Relaxed structures from a DFT study of P on Si's site in HfSiO4 (I41/amd)

They can include metastable forms, forms that only their symmetry keeps from distorting, and reference structures, such as a clean host or a free molecule. Many lattices were held, and may come from another functional. Learned potentials proposed many of the starting structures, and made any amorphous part.

A supercell with the defect (16 Hf, 64 O, 1 P and 15 Si atoms, charge +1), relaxed in r2SCAN:
96
Lattice="-6.5812 -6.5812 -5.9708 -6.5812 6.5812 5.9708 -6.5812 6.5812 -5.9708" pbc="T T T"
O -13.159 0.434 -10.784
Si -13.165 1.645 -9.699
O -14.396 1.645 -8.639
O -11.955 1.646 -8.618
Hf -9.872 1.645 -8.21
O -9.872 -2.88 -7.781
O -9.871 -0.438 -7.801
O -16.453 3.72 -7.831
O -9.872 3.728 -7.801
O -13.165 3.721 -7.131
Si -9.872 -1.648 -6.72
Hf -13.157 1.645 -6.712
Si -16.453 4.927 -6.731
Si -9.872 4.938 -6.72
O -11.086 1.645 -6.301
O -8.656 1.645 -6.301
O -11.083 -1.642 -5.636
O -8.66 -1.641 -5.636
O -17.665 4.925 -5.65
O -15.241 4.925 -5.65
O -11.083 4.932 -5.636
O -8.66 4.933 -5.636
Hf -6.576 -1.64 -5.225
Si -9.871 1.645 -5.23
Hf -13.167 4.931 -5.225
Hf -6.576 4.931 -5.225
O -6.577 -3.724 -4.813
O -13.173 0.433 -4.799
O -6.57 0.433 -4.8
O -13.173 2.857 -4.8
O -6.569 2.857 -4.799
O -13.166 7.015 -4.813
O -9.872 7.05 -4.23
O -9.872 0.437 -4.144
O -9.872 2.854 -4.144
O -16.453 7.012 -4.148
Hf -9.872 -1.605 -3.747
Si -13.171 1.645 -3.718
Si -6.572 1.645 -3.718
Hf -16.453 4.941 -3.737
Hf -9.872 4.896 -3.747
Si -13.16 8.226 -3.729
O -7.799 -1.65 -3.319
O -5.366 -1.643 -3.318
O -14.377 4.933 -3.319
O -11.944 4.94 -3.318
O -7.799 4.94 -3.319
O -5.366 4.934 -3.318
O -11.928 8.226 -2.668
O -14.377 1.645 -2.618
O -11.949 1.645 -2.647
O -7.795 1.645 -2.647
O -5.366 1.645 -2.618
O -14.37 8.226 -2.648
Hf -3.29 1.645 -2.279
Si -6.581 -1.645 -2.239
Hf -9.872 1.645 -2.239
Si -13.162 4.936 -2.239
Si -6.581 4.936 -2.239
Hf -9.872 8.226 -2.199
O -9.872 6.151 -1.861
O -9.871 -0.432 -1.832
O -3.29 -0.411 -1.81
O -9.871 3.722 -1.831
O -6.577 -0.427 -1.16
O -13.167 3.718 -1.16
O -6.577 3.718 -1.16
O -13.16 6.151 -1.16
O -6.583 6.151 -1.16
O -13.161 10.302 -1.16
Si -9.872 4.944 -0.76
Hf -13.122 1.645 -0.731
Hf -6.621 1.645 -0.731
Hf -13.167 8.226 -0.742
O -11.08 1.645 -0.334
O -8.663 1.645 -0.334
O -11.081 8.226 -0.336
O -8.662 8.227 -0.336
O -4.466 1.645 -0.248
O -2.114 1.645 -0.248
O -11.084 4.947 0.321
O -8.66 4.947 0.321
P -3.29 1.645 0.746
Hf -6.586 4.941 0.746
Si -9.871 8.226 0.746
Si -9.871 1.645 0.752
O -6.584 2.857 1.158
O -3.291 2.821 1.741
O -9.871 2.86 1.823
O -9.872 7.017 1.829
O -9.872 9.436 1.828
Hf -9.872 4.931 2.234
O -7.796 4.937 2.652
O -5.363 4.931 2.652
Si -6.581 4.936 3.732
O -6.586 6.154 4.811

A supercell with the defect (16 Hf, 64 O, 1 P and 15 Si atoms, charge +1), relaxed in HSE06:
96
Lattice="-6.5812 -6.5812 -5.9708 -6.5812 6.5812 5.9708 -6.5812 6.5812 -5.9708" pbc="T T T"
O -13.158 0.436 -10.786
Si -13.165 1.645 -9.699
O -14.394 1.645 -8.636
O -11.957 1.645 -8.617
Hf -9.872 1.645 -8.21
O -9.872 -2.877 -7.783
O -9.871 -0.441 -7.803
O -16.452 3.723 -7.832
O -9.871 3.731 -7.803
O -13.165 3.724 -7.129
Si -9.872 -1.649 -6.72
Hf -13.157 1.645 -6.713
Si -16.453 4.927 -6.73
Si -9.871 4.938 -6.72
O -11.084 1.646 -6.304
O -8.659 1.646 -6.303
O -11.081 -1.641 -5.634
O -8.663 -1.642 -5.634
O -17.662 4.925 -5.647
O -15.244 4.925 -5.647
O -11.08 4.931 -5.634
O -8.662 4.931 -5.634
Hf -6.576 -1.64 -5.224
Si -9.872 1.646 -5.231
Hf -13.167 4.931 -5.225
Hf -6.576 4.931 -5.224
O -6.577 -3.727 -4.815
O -13.173 0.436 -4.802
O -6.571 0.436 -4.802
O -13.173 2.854 -4.802
O -6.571 2.854 -4.802
O -13.167 7.017 -4.815
O -9.871 7.053 -4.229
O -9.872 0.44 -4.142
O -9.872 2.851 -4.142
O -16.453 7.014 -4.146
Hf -9.872 -1.603 -3.747
Si -13.171 1.645 -3.718
Si -6.573 1.645 -3.719
Hf -16.452 4.941 -3.736
Hf -9.871 4.894 -3.747
Si -13.16 8.226 -3.729
O -7.796 -1.648 -3.321
O -5.368 -1.643 -3.32
O -14.374 4.934 -3.32
O -11.947 4.94 -3.321
O -7.796 4.939 -3.321
O -5.368 4.934 -3.32
O -11.931 8.226 -2.666
O -14.375 1.645 -2.617
O -11.951 1.645 -2.644
O -7.792 1.645 -2.644
O -5.369 1.645 -2.617
O -14.367 8.226 -2.646
Hf -3.291 1.645 -2.283
Si -6.581 -1.645 -2.239
Hf -9.872 1.645 -2.239
Si -13.161 4.936 -2.239
Si -6.581 4.936 -2.239
Hf -9.872 8.226 -2.196
O -9.871 6.148 -1.861
O -9.872 -0.434 -1.834
O -3.29 -0.414 -1.813
O -9.872 3.725 -1.834
O -6.578 -0.43 -1.158
O -13.165 3.721 -1.158
O -6.578 3.721 -1.158
O -13.16 6.149 -1.158
O -6.583 6.149 -1.158
O -13.16 10.305 -1.158
Si -9.872 4.944 -0.76
Hf -13.12 1.645 -0.731
Hf -6.624 1.645 -0.731
Hf -13.168 8.227 -0.742
O -11.078 1.646 -0.336
O -8.666 1.646 -0.336
O -11.078 8.227 -0.338
O -8.666 8.227 -0.338
O -4.464 1.645 -0.249
O -2.117 1.645 -0.249
O -11.081 4.946 0.324
O -8.663 4.946 0.324
P -3.291 1.645 0.746
Hf -6.586 4.941 0.746
Si -9.872 8.227 0.746
Si -9.872 1.646 0.752
O -6.586 2.854 1.156
O -3.29 2.819 1.742
O -9.872 2.858 1.825
O -9.872 7.021 1.831
O -9.872 9.433 1.831
Hf -9.872 4.931 2.235
O -7.793 4.939 2.651
O -5.366 4.933 2.65
Si -6.58 4.937 3.732
O -6.584 6.151 4.813

A supercell with the defect (16 Hf, 64 O, 1 P and 15 Si atoms, charge +1), relaxed in PBEsol:
96
Lattice="-6.5812 -6.5812 -5.9708 -6.5812 6.5812 5.9708 -6.5812 6.5812 -5.9708" pbc="T T T"
O -13.157 0.431 -10.793
Si -13.164 1.645 -9.699
O -14.398 1.645 -8.629
O -11.952 1.645 -8.609
Hf -9.872 1.645 -8.21
O -9.872 -2.881 -7.79
O -9.871 -0.434 -7.811
O -16.453 3.719 -7.842
O -9.871 3.725 -7.811
O -13.165 3.718 -7.122
Si -9.872 -1.647 -6.721
Hf -13.158 1.645 -6.713
Si -16.453 4.927 -6.731
Si -9.872 4.937 -6.721
O -11.089 1.646 -6.311
O -8.654 1.646 -6.311
O -11.086 -1.641 -5.627
O -8.658 -1.641 -5.627
O -17.667 4.924 -5.64
O -15.239 4.924 -5.64
O -11.086 4.931 -5.627
O -8.657 4.931 -5.627
Hf -6.576 -1.64 -5.224
Si -9.872 1.645 -5.23
Hf -13.167 4.931 -5.225
Hf -6.576 4.931 -5.224
O -6.577 -3.722 -4.822
O -13.174 0.431 -4.81
O -6.569 0.431 -4.81
O -13.174 2.859 -4.809
O -6.569 2.859 -4.809
O -13.167 7.012 -4.822
O -9.871 7.047 -4.219
O -9.872 0.435 -4.134
O -9.872 2.856 -4.134
O -16.453 7.009 -4.139
Hf -9.872 -1.605 -3.748
Si -13.172 1.645 -3.718
Si -6.572 1.645 -3.718
Hf -16.453 4.94 -3.736
Hf -9.872 4.896 -3.748
Si -13.161 8.226 -3.728
O -7.801 -1.65 -3.328
O -5.363 -1.642 -3.327
O -14.38 4.933 -3.328
O -11.942 4.941 -3.328
O -7.801 4.941 -3.328
O -5.363 4.933 -3.327
O -11.927 8.226 -2.659
O -14.38 1.645 -2.608
O -11.947 1.645 -2.638
O -7.797 1.645 -2.638
O -5.364 1.645 -2.607
O -14.373 8.226 -2.638
Hf -3.291 1.645 -2.278
Si -6.581 -1.645 -2.239
Hf -9.872 1.645 -2.239
Si -13.162 4.936 -2.239
Si -6.581 4.936 -2.239
Hf -9.872 8.227 -2.201
O -9.872 6.153 -1.871
O -9.872 -0.429 -1.84
O -3.29 -0.41 -1.82
O -9.872 3.72 -1.841
O -6.577 -0.425 -1.15
O -13.167 3.716 -1.15
O -6.577 3.716 -1.15
O -13.16 6.153 -1.151
O -6.584 6.154 -1.151
O -13.16 10.299 -1.151
Si -9.872 4.945 -0.76
Hf -13.123 1.645 -0.731
Hf -6.621 1.645 -0.731
Hf -13.166 8.226 -0.742
O -11.082 1.646 -0.344
O -8.662 1.646 -0.344
O -4.471 1.645 -0.259
O -2.111 1.645 -0.26
O -11.083 8.227 -0.346
O -8.66 8.227 -0.345
O -11.086 4.948 0.331
O -8.658 4.948 0.331
P -3.291 1.645 0.746
Hf -6.586 4.941 0.746
Si -9.872 8.227 0.746
Si -9.872 1.645 0.752
O -6.586 2.86 1.149
O -3.29 2.825 1.752
O -9.872 2.863 1.832
O -9.872 7.015 1.838
O -9.872 9.438 1.838
Hf -9.872 4.932 2.234
O -7.799 4.939 2.643
O -5.361 4.931 2.643
Si -6.581 4.936 3.732
O -6.586 6.156 4.821

A supercell with the defect (16 Hf, 64 O, 1 P and 15 Si atoms, charge +1), relaxed in RPBE:
96
Lattice="-6.5812 -6.5812 -5.9708 -6.5812 6.5812 5.9708 -6.5812 6.5812 -5.9708" pbc="T T T"
O -13.158 0.427 -10.783
Si -13.164 1.645 -9.699
O -14.401 1.645 -8.639
O -11.948 1.645 -8.619
Hf -9.872 1.645 -8.21
O -9.872 -2.884 -7.781
O -9.871 -0.431 -7.8
O -16.453 3.716 -7.831
O -9.871 3.721 -7.8
O -13.165 3.715 -7.132
Si -9.872 -1.647 -6.72
Hf -13.158 1.645 -6.713
Si -16.453 4.927 -6.73
Si -9.871 4.938 -6.721
O -11.093 1.645 -6.301
O -8.651 1.646 -6.3
O -11.09 -1.642 -5.637
O -8.654 -1.642 -5.637
O -17.67 4.924 -5.65
O -15.235 4.925 -5.65
O -11.089 4.932 -5.637
O -8.654 4.932 -5.637
Hf -6.576 -1.641 -5.224
Si -9.872 1.645 -5.231
Hf -13.167 4.931 -5.225
Hf -6.576 4.931 -5.224
O -6.578 -3.718 -4.812
O -13.173 0.428 -4.8
O -6.57 0.428 -4.8
O -13.173 2.863 -4.799
O -6.57 2.863 -4.799
O -13.166 7.009 -4.812
O -9.871 7.042 -4.224
O -9.872 0.432 -4.145
O -9.872 2.859 -4.144
O -16.453 7.005 -4.149
Hf -9.872 -1.606 -3.747
Si -13.171 1.645 -3.719
Si -6.573 1.645 -3.719
Hf -16.453 4.94 -3.736
Hf -9.872 4.896 -3.747
Si -13.16 8.226 -3.729
O -7.805 -1.651 -3.318
O -5.36 -1.643 -3.317
O -14.383 4.934 -3.317
O -11.938 4.942 -3.318
O -7.805 4.941 -3.318
O -5.36 4.934 -3.317
O -11.923 8.226 -2.668
O -14.382 1.645 -2.619
O -11.943 1.645 -2.648
O -7.801 1.645 -2.648
O -5.361 1.645 -2.618
O -14.377 8.226 -2.649
Hf -3.291 1.645 -2.28
Si -6.581 -1.645 -2.239
Hf -9.872 1.645 -2.239
Si -13.162 4.936 -2.239
Si -6.581 4.936 -2.239
Hf -9.872 8.226 -2.199
O -9.871 6.156 -1.86
O -9.872 -0.425 -1.83
O -3.29 -0.407 -1.81
O -9.872 3.716 -1.83
O -6.576 -0.422 -1.161
O -13.168 3.712 -1.161
O -6.576 3.712 -1.161
O -13.16 6.157 -1.161
O -6.584 6.157 -1.161
O -13.16 10.296 -1.161
Si -9.872 4.944 -0.76
Hf -13.123 1.645 -0.731
Hf -6.621 1.645 -0.732
Hf -13.167 8.226 -0.742
O -11.085 1.646 -0.334
O -8.658 1.645 -0.334
O -4.475 1.645 -0.254
O -2.106 1.645 -0.254
O -11.087 8.227 -0.335
O -8.656 8.227 -0.335
O -11.089 4.947 0.321
O -8.654 4.947 0.321
P -3.291 1.645 0.746
Hf -6.586 4.941 0.746
Si -9.872 8.227 0.746
Si -9.872 1.645 0.752
O -6.585 2.863 1.159
O -3.29 2.829 1.747
O -9.872 2.866 1.822
O -9.872 7.011 1.827
O -9.872 9.442 1.827
Hf -9.872 4.932 2.235
O -7.802 4.938 2.653
O -5.357 4.931 2.653
Si -6.581 4.936 3.732
O -6.587 6.16 4.81
